Relaxed structures: I-4 Zr3Te(110) on F-43m BeTe(110)

2 cells of Zr3Te(110) on 4 of BeTe(110), with [001] along [001]; the film is strained by −0.1% and −0.7% in the plane and +0.4% along its normal. The learned potential PET-MAD placed the film on the substrate, for up to three pairs of terminations. DFT then relaxed up to 6 Å on each side of the interface, with the rest of the substrate held and the rest of the film rigid, and the same atoms of each slab alone.

The interface (40 Be, 56 Te and 48 Zr atoms), relaxed in r2SCAN+rVV10:
144
Lattice="0 5.6448 0 -15.966 0 0 0 0 48" pbc="T T F"
Te -15.961 1.301 6.675
Te -11.969 1.301 6.675
Te -7.978 1.301 6.675
Te -3.986 1.301 6.675
Be -13.965 2.413 7.316
Be -9.974 2.413 7.316
Be -5.982 2.413 7.316
Be -1.99 2.413 7.316
Be -15.964 0.013 8.756
Be -11.972 0.013 8.756
Be -7.981 0.013 8.756
Be -3.989 0.013 8.756
Te -13.968 4.237 8.838
Te -9.976 4.237 8.838
Te -5.985 4.237 8.838
Te -1.993 4.237 8.838
Te -15.964 1.399 10.803
Te -11.973 1.399 10.803
Te -7.981 1.399 10.803
Te -3.989 1.399 10.803
Be -13.968 2.812 10.829
Be -9.977 2.812 10.829
Be -5.985 2.812 10.829
Be -1.994 2.812 10.829
Be -11.975 0 12.799
Be -7.983 0 12.799
Be -3.991 0 12.799
Be 0 0 12.799
Te -13.97 4.234 12.799
Te -9.979 4.234 12.799
Te -5.987 4.234 12.799
Te -1.996 4.234 12.799
Te -11.975 1.411 14.795
Te -7.983 1.411 14.795
Te -3.991 1.411 14.795
Te 0 1.411 14.795
Be -13.97 2.822 14.795
Be -9.979 2.822 14.795
Be -5.987 2.822 14.795
Be -1.996 2.822 14.795
Be -11.975 0 16.791
Be -7.983 0 16.791
Be -3.991 0 16.791
Be 0 0 16.791
Te -13.97 4.234 16.791
Te -9.979 4.234 16.791
Te -5.987 4.234 16.791
Te -1.996 4.234 16.791
Te -11.975 1.411 18.787
Te -7.983 1.411 18.787
Te -3.991 1.411 18.787
Te 0 1.411 18.787
Be -13.97 2.822 18.787
Be -9.979 2.822 18.787
Be -5.987 2.822 18.787
Be -1.996 2.822 18.787
Te -1.998 4.242 20.726
Te -9.984 4.273 20.706
Be -11.984 0.012 20.782
Te -13.953 4.233 20.787
Te -5.966 4.226 20.807
Be -15.944 5.624 20.768
Be -7.963 5.625 20.778
Be -3.994 5.629 20.763
Be -9.915 2.75 22.538
Be -1.947 2.728 22.599
Te -15.917 1.383 22.75
Te -7.933 1.409 22.771
Be -13.97 2.82 22.762
Be -5.985 2.838 22.825
Te -11.956 1.397 22.869
Te -3.984 1.359 22.852
Te -9.711 4.163 24.508
Te -1.741 4.197 24.514
Te -14.032 4.084 24.928
Be -3.868 5.505 24.943
Be -0.249 0.484 25.034
Te -6.047 4.165 24.96
Be -8.87 1.697 25.099
Be -11.759 2.947 25.161
Zr -11.681 0.203 25.726
Zr -3.674 2.504 25.775
Zr -0.359 2.655 26.805
Zr -8.326 5.392 26.827
Zr -2.072 0.073 27.056
Zr -10.059 2.762 27.119
Zr -6.705 2.482 27.349
Zr -5.01 -0.001 27.384
Zr -13.062 2.702 27.418
Zr -14.706 5.563 27.383
Zr -11.338 5.244 28.618
Zr -3.314 2.465 28.656
Te -8.896 1.279 29.229
Te -0.89 4.239 29.19
Te -5.56 3.901 29.737
Te -13.52 1.071 29.797
Zr -0.471 1.428 29.845
Zr -8.471 4.113 29.845
Zr -6.181 1.097 30.215
Zr -14.18 3.923 30.205
Zr -11.227 2.691 30.42
Zr -3.249 5.528 30.416
Zr -3.752 2.714 31.961
Zr -11.735 5.536 31.961
Zr -8.776 1.099 32.147
Zr -0.793 3.922 32.147
Zr -14.486 1.366 32.47
Zr -6.502 4.189 32.47
Te -1.451 1.095 32.608
Te -9.434 3.917 32.608
Te -6.064 1.375 33.152
Te -14.047 4.197 33.152
Zr -11.647 2.432 33.718
Zr -3.664 5.255 33.718
Zr -9.964 0.059 35.028
Zr -8.235 2.613 34.957
Zr -1.981 2.881 35.028
Zr -0.252 5.435 34.957
Zr -12.934 0.061 35.373
Zr -4.951 2.884 35.373
Zr -14.662 2.605 35.474
Zr -6.679 5.427 35.474
Zr -11.255 2.458 36.705
Zr -3.272 5.28 36.705
Te -0.873 1.407 37.237
Te -8.856 4.23 37.237
Te -5.493 1.134 37.798
Te -13.476 3.956 37.798
Zr -8.428 1.402 38.002
Zr -0.445 4.224 38.002
Zr -14.153 1.154 38.336
Zr -6.17 3.977 38.336
Zr -3.189 2.702 38.462
Zr -11.172 5.524 38.462
Zr -11.774 2.54 39.801
Zr -3.791 5.363 39.801
Zr -0.764 1.131 40.083
Zr -8.747 3.954 40.083
Zr -6.513 1.592 40.433
Zr -14.496 4.414 40.433
Te -9.468 1.109 40.834
Te -1.485 3.932 40.834
Te -14.097 1.587 41.381
Te -6.113 4.409 41.381

The strained slab of I-4 Zr3Te(110) alone (16 Te and 48 Zr atoms), relaxed in r2SCAN+rVV10:
64
Lattice="0 5.6448 0 -15.966 0 0 0 0 28.8" pbc="T T F"
Zr -3.688 2.651 6.642
Zr -11.67 5.473 6.641
Zr -0.53 2.579 7.561
Zr -8.513 5.402 7.561
Zr -2.164 0.073 7.821
Zr -10.146 2.896 7.819
Zr -5.034 0.012 8.117
Zr -13.014 2.836 8.117
Zr -6.672 2.627 8.165
Zr -14.656 5.448 8.166
Zr -3.358 2.443 9.42
Zr -11.34 5.265 9.421
Te -8.93 1.383 9.94
Te -0.947 4.203 9.94
Te -13.533 1.133 10.521
Te -5.55 3.955 10.522
Zr -0.486 1.375 10.574
Zr -8.468 4.2 10.575
Zr -6.229 1.149 10.92
Zr -14.212 3.972 10.92
Zr -11.239 2.73 11.185
Zr -3.255 5.552 11.185
Zr -3.771 2.742 12.703
Zr -11.754 5.564 12.703
Zr -8.795 1.128 12.889
Zr -0.812 3.95 12.889
Zr -14.505 1.395 13.212
Zr -6.522 4.217 13.212
Te -1.47 1.123 13.351
Te -9.453 3.945 13.351
Te -6.083 1.403 13.894
Te -14.066 4.226 13.894
Zr -11.666 2.461 14.46
Zr -3.683 5.283 14.46
Zr -8.254 2.641 15.699
Zr -0.271 5.464 15.699
Zr -9.984 0.087 15.77
Zr -2.001 2.909 15.77
Zr -12.953 0.09 16.115
Zr -4.97 2.912 16.115
Zr -14.681 2.633 16.216
Zr -6.698 5.455 16.216
Zr -11.274 2.486 17.448
Zr -3.291 5.308 17.448
Te -0.892 1.436 17.979
Te -8.875 4.258 17.979
Te -5.512 1.162 18.54
Te -13.495 3.985 18.54
Zr -8.447 1.43 18.745
Zr -0.464 4.253 18.745
Zr -14.172 1.183 19.078
Zr -6.189 4.005 19.078
Zr -3.208 2.73 19.205
Zr -11.191 5.552 19.205
Zr -11.793 2.568 20.544
Zr -3.81 5.391 20.544
Zr -0.783 1.16 20.825
Zr -8.766 3.982 20.825
Zr -6.532 1.62 21.175
Zr -14.515 4.442 21.175
Te -9.487 1.137 21.576
Te -1.504 3.96 21.576
Te -14.116 1.615 22.123
Te -6.133 4.438 22.123

The interface (40 Be, 56 Te and 48 Zr atoms), relaxed in r2SCAN+rVV10:
144
Lattice="0 5.6448 0 -15.966 0 0 0 0 48" pbc="T T F"
Te -15.961 1.301 6.834
Te -11.969 1.301 6.834
Te -7.978 1.301 6.834
Te -3.986 1.301 6.834
Be -13.965 2.413 7.475
Be -9.974 2.413 7.475
Be -5.982 2.413 7.475
Be -1.99 2.413 7.475
Be -15.964 0.013 8.915
Be -11.972 0.013 8.915
Be -7.981 0.013 8.915
Be -3.989 0.013 8.915
Te -13.968 4.237 8.998
Te -9.976 4.237 8.998
Te -5.985 4.237 8.998
Te -1.993 4.237 8.998
Te -15.964 1.399 10.962
Te -11.973 1.399 10.962
Te -7.981 1.399 10.962
Te -3.989 1.399 10.962
Be -13.968 2.812 10.988
Be -9.977 2.812 10.988
Be -5.985 2.812 10.988
Be -1.994 2.812 10.988
Be -11.975 0 12.959
Be -7.983 0 12.959
Be -3.991 0 12.959
Be 0 0 12.959
Te -13.97 4.234 12.959
Te -9.979 4.234 12.959
Te -5.987 4.234 12.959
Te -1.996 4.234 12.959
Te -11.975 1.411 14.954
Te -7.983 1.411 14.954
Te -3.991 1.411 14.954
Te 0 1.411 14.954
Be -13.97 2.822 14.954
Be -9.979 2.822 14.954
Be -5.987 2.822 14.954
Be -1.996 2.822 14.954
Be -11.975 0 16.95
Be -7.983 0 16.95
Be -3.991 0 16.95
Be 0 0 16.95
Te -13.97 4.234 16.95
Te -9.979 4.234 16.95
Te -5.987 4.234 16.95
Te -1.996 4.234 16.95
Te -11.975 1.411 18.946
Te -7.983 1.411 18.946
Te -3.991 1.411 18.946
Te 0 1.411 18.946
Be -13.97 2.822 18.946
Be -9.979 2.822 18.946
Be -5.987 2.822 18.946
Be -1.996 2.822 18.946
Te -5.98 4.299 20.827
Te -9.995 4.244 20.933
Te -13.945 4.251 20.941
Be -7.998 5.641 20.908
Be -3.965 5.617 20.889
Be -0.018 5.596 20.928
Be -11.963 0.058 21.031
Te -2.005 4.182 21.018
Be -5.928 2.855 22.689
Te -7.897 1.516 22.809
Te -4.043 1.337 22.866
Te -0.029 1.362 22.893
Be -14.003 2.79 22.869
Be -9.925 2.869 22.948
Be -2.064 2.686 23.003
Te -11.962 1.452 23.151
Te -9.603 4.627 24.688
Te -5.874 4.036 24.773
Be -7.308 0.487 24.888
Te -14.527 3.949 24.901
Be -15.374 0.552 25.111
Be -4.922 0.611 25.071
Be -11.64 0.085 25.319
Te -2.336 3.346 25.622
Zr -2.768 0.783 26.948
Zr -5.485 2.238 27.109
Zr -15.806 2.332 27.063
Zr -10.772 3.775 27.115
Zr -7.818 4.895 27.097
Zr -13.457 5.235 27.255
Te -8.432 2.07 27.495
Te -0.32 5.22 27.848
Te -13.097 2.372 28.049
Te -5.107 5.135 28.078
Zr -10.665 0.666 28.644
Zr -2.633 3.535 28.659
Zr -7.277 0.795 29.889
Zr -15.271 3.577 29.962
Zr -9.058 3.902 29.959
Zr -1.127 1.178 30.054
Zr -4.049 1.084 30.267
Zr -12.012 3.899 30.296
Zr -13.768 0.778 30.393
Zr -5.759 3.581 30.397
Zr -10.368 0.648 31.636
Zr -2.387 3.491 31.663
Te -7.989 2.418 32.202
Te -0.006 5.24 32.202
Te -12.576 2.137 32.731
Te -4.593 4.96 32.731
Zr -15.498 2.426 32.882
Zr -7.514 5.249 32.882
Zr -5.28 2.136 33.195
Zr -13.263 4.959 33.195
Zr -2.317 0.93 33.385
Zr -10.3 3.753 33.385
Zr -10.847 0.889 34.955
Zr -2.864 3.711 34.955
Zr -7.888 2.097 35.142
Zr -15.871 4.92 35.142
Zr -13.598 2.364 35.464
Zr -5.615 5.186 35.464
Te -0.564 2.092 35.603
Te -8.547 4.915 35.603
Te -5.177 2.373 36.146
Te -13.16 5.195 36.146
Zr -2.776 0.608 36.712
Zr -10.76 3.43 36.712
Zr -15.324 0.765 37.9
Zr -7.341 3.587 37.9
Zr -9.056 1.017 38.026
Zr -1.073 3.84 38.026
Zr -5.732 0.754 38.465
Zr -12.021 0.952 38.469
Zr -13.715 3.577 38.465
Zr -4.038 3.775 38.469
Zr -2.447 0.613 39.656
Zr -10.43 3.435 39.656
Te -0.001 2.264 40.336
Te -7.984 5.087 40.336
Zr -7.413 2.269 40.574
Zr -15.396 5.091 40.574
Zr -13.185 2.148 41.051
Zr -5.202 4.971 41.051
Te -4.556 2.122 41.24
Te -12.539 4.945 41.24
Zr -10.191 1.061 41.265
Zr -2.208 3.883 41.265

The strained slab of I-4 Zr3Te(110) alone (16 Te and 48 Zr atoms), relaxed in r2SCAN+rVV10:
64
Lattice="0 5.6448 0 -15.966 0 0 0 0 28" pbc="T T F"
Te -8.449 2.159 6.943
Te -0.466 4.982 6.943
Zr -2.808 1.069 7.02
Zr -10.79 3.893 7.02
Zr -15.889 2.195 7.159
Zr -7.906 5.016 7.159
Zr -5.584 2.318 7.544
Zr -13.567 5.141 7.544
Te -13.046 2.295 7.751
Te -5.063 5.117 7.752
Zr -10.586 0.706 8.502
Zr -2.603 3.529 8.502
Zr -7.3 0.845 9.699
Zr -1.044 1.073 9.745
Zr -15.283 3.667 9.699
Zr -9.027 3.896 9.745
Zr -4.02 1.068 10.103
Zr -12.003 3.891 10.103
Zr -13.706 0.85 10.243
Zr -5.723 3.672 10.243
Zr -10.283 0.664 11.495
Zr -2.3 3.487 11.495
Te -7.909 2.441 12.024
Te -15.892 5.263 12.024
Te -12.497 2.16 12.553
Te -4.514 4.983 12.553
Zr -15.418 2.45 12.704
Zr -7.435 5.272 12.704
Zr -5.2 2.16 13.017
Zr -13.183 4.982 13.017
Zr -2.237 0.953 13.207
Zr -10.22 3.776 13.207
Zr -10.767 0.912 14.777
Zr -2.784 3.734 14.777
Zr -7.809 2.12 14.963
Zr -15.792 4.943 14.963
Zr -13.518 2.387 15.286
Zr -5.535 5.21 15.286
Te -0.484 2.115 15.425
Te -8.467 4.938 15.425
Te -5.097 2.396 15.968
Te -13.08 5.218 15.968
Zr -2.697 0.631 16.534
Zr -10.68 3.453 16.534
Zr -15.244 0.788 17.722
Zr -7.261 3.611 17.722
Zr -8.976 1.04 17.849
Zr -0.993 3.863 17.849
Zr -5.652 0.777 18.287
Zr -11.942 0.976 18.291
Zr -13.635 3.6 18.287
Zr -3.959 3.798 18.291
Zr -2.367 0.636 19.478
Zr -10.35 3.458 19.478
Te -15.887 2.288 20.157
Te -7.904 5.11 20.157
Zr -7.333 2.292 20.396
Zr -15.316 5.114 20.396
Zr -13.105 2.171 20.873
Zr -5.122 4.994 20.873
Zr -10.111 1.084 21.087
Te -4.476 2.146 21.062
Zr -2.128 3.906 21.087
Te -12.459 4.968 21.062
